Relaxed structures: P63/mmc LiNbO2(0001) on Cmcm Ta3N5(001)

8 cells of LiNbO2(0001) on 3 of Ta3N5(001), with [4-510] along [310]; the film is strained by +2.1% and +0.3% in the plane and −0.3% along its normal. The learned potential PET-MAD placed the film on the substrate, for up to three pairs of terminations. DFT then relaxed up to 6 Å on each side of the interface, with the rest of the substrate held and the rest of the film rigid, and the same atoms of each slab alone.

The strained slab of P63/mmc LiNbO2(0001) alone (32 Li, 32 Nb and 64 O atoms), relaxed in r2SCAN+rVV10:
128
Lattice="5.811 5.1202 0 -5.811 5.1202 0 0 0 33.6" pbc="T T F"
Li -2.427 4.328 6.846
Li 0.478 4.328 6.846
Li 3.384 4.328 6.846
Li 0.478 9.449 6.846
O -3.88 3.485 7.701
O -0.974 3.485 7.701
O 1.931 3.485 7.701
O -0.974 8.605 7.701
O 0.478 0.837 7.778
O -2.427 5.958 7.778
O 0.478 5.957 7.778
O 3.384 5.957 7.778
Nb -2.427 2.57 9.019
Nb 0.478 2.57 9.019
Nb -2.427 7.69 9.019
Nb 0.479 7.69 9.019
Nb -3.88 5.152 9.078
Nb -0.974 5.152 9.078
Nb 1.931 5.152 9.078
Nb 4.837 5.152 9.078
O -3.88 3.42 10.348
O -0.974 3.42 10.348
O 1.931 3.42 10.348
O -0.974 8.54 10.348
O 0.479 0.892 10.375
O -2.427 6.013 10.375
O 0.479 6.012 10.375
O 3.384 6.013 10.375
Li -0.973 1.729 11.634
Li 1.932 1.729 11.634
Li -2.425 4.264 11.641
Li 0.48 4.265 11.641
Li 3.386 4.264 11.642
Li -0.974 6.85 11.634
Li 1.933 6.848 11.633
Li 0.481 9.383 11.641
O -2.425 2.558 12.899
O 0.48 2.558 12.899
O -3.878 5.118 12.899
O -0.973 5.118 12.899
O 1.933 5.118 12.899
O 4.838 5.118 12.899
O -2.425 7.678 12.899
O 0.48 7.678 12.899
Nb 0.48 0.855 14.216
Nb -0.973 3.415 14.216
Nb 1.933 3.415 14.216
Nb -2.426 5.975 14.216
Nb 0.48 5.975 14.216
Nb 3.385 5.975 14.216
Nb -0.973 8.535 14.216
Nb 1.933 8.535 14.216
O -2.425 2.559 15.533
O 0.48 2.559 15.533
O -3.878 5.119 15.533
O -0.973 5.119 15.533
O 1.933 5.119 15.533
O 4.839 5.119 15.533
O -2.425 7.679 15.533
O 0.48 7.679 15.533
Li -0.973 1.71 16.8
Li 1.933 1.71 16.8
Li -2.425 4.27 16.8
Li 0.48 4.27 16.8
Li 3.386 4.27 16.8
Li -0.973 6.83 16.8
Li 1.933 6.83 16.8
Li 0.48 9.391 16.8
O 0.48 0.862 18.067
O -3.878 3.422 18.067
O -0.973 3.422 18.067
O 1.933 3.422 18.067
O -2.425 5.982 18.067
O 0.48 5.982 18.067
O 3.386 5.982 18.067
O -0.973 8.542 18.067
Nb -2.425 2.566 19.384
Nb 0.48 2.566 19.384
Nb -3.878 5.126 19.384
Nb -0.972 5.126 19.384
Nb 1.933 5.126 19.384
Nb 4.838 5.126 19.384
Nb -2.425 7.686 19.384
Nb 0.48 7.686 19.384
O 0.48 0.862 20.701
O -3.878 3.422 20.701
O -0.973 3.422 20.701
O 1.933 3.422 20.701
O -2.425 5.982 20.701
O 0.48 5.982 20.701
O 3.386 5.982 20.701
O -0.973 8.542 20.701
Li -0.964 1.714 21.962
Li 1.941 1.714 21.962
Li -2.421 4.254 21.969
Li 0.485 4.254 21.969
Li 3.39 4.254 21.969
Li -0.964 6.834 21.962
Li 1.941 6.835 21.962
Li 0.485 9.374 21.969
O -2.423 2.57 23.237
O 0.483 2.57 23.237
O -3.875 5.091 23.197
O -0.97 5.091 23.197
O 1.936 5.091 23.197
O 4.841 5.091 23.197
O -2.423 7.69 23.237
O 0.483 7.691 23.237
Nb 0.483 0.833 24.499
Nb -2.423 5.953 24.499
Nb 0.483 5.953 24.499
Nb 3.389 5.953 24.499
Nb -3.877 3.421 24.57
Nb -0.971 3.421 24.57
Nb 1.935 3.421 24.57
Nb -0.971 8.541 24.57
O -3.875 5.139 25.805
O -0.97 5.139 25.805
O 1.936 5.139 25.805
O 4.841 5.139 25.805
O -2.423 2.513 25.886
O 0.482 2.513 25.886
O -2.423 7.633 25.886
O 0.482 7.633 25.886
Li -0.968 1.642 26.707
Li -3.874 6.762 26.707
Li -0.968 6.762 26.707
Li 1.937 6.762 26.707
